Relaxed crystal structures

Sc2O3 (Fddd), no spin, relaxed in r2SCAN+U:
{"group": "Fddd", "origin": 2, "cell": {"a": 8.802, "b": 6.249, "c": 18.447}, "sites": [["Sc", "16g", 0.125, 0.125, 0.0385], ["Sc", "16g", 0.125, 0.125, 0.3835], ["O", "16f", 0.125, 0.3438, 0.125], ["O", "32h", 0.3585, 0.1473, 0.049]]}
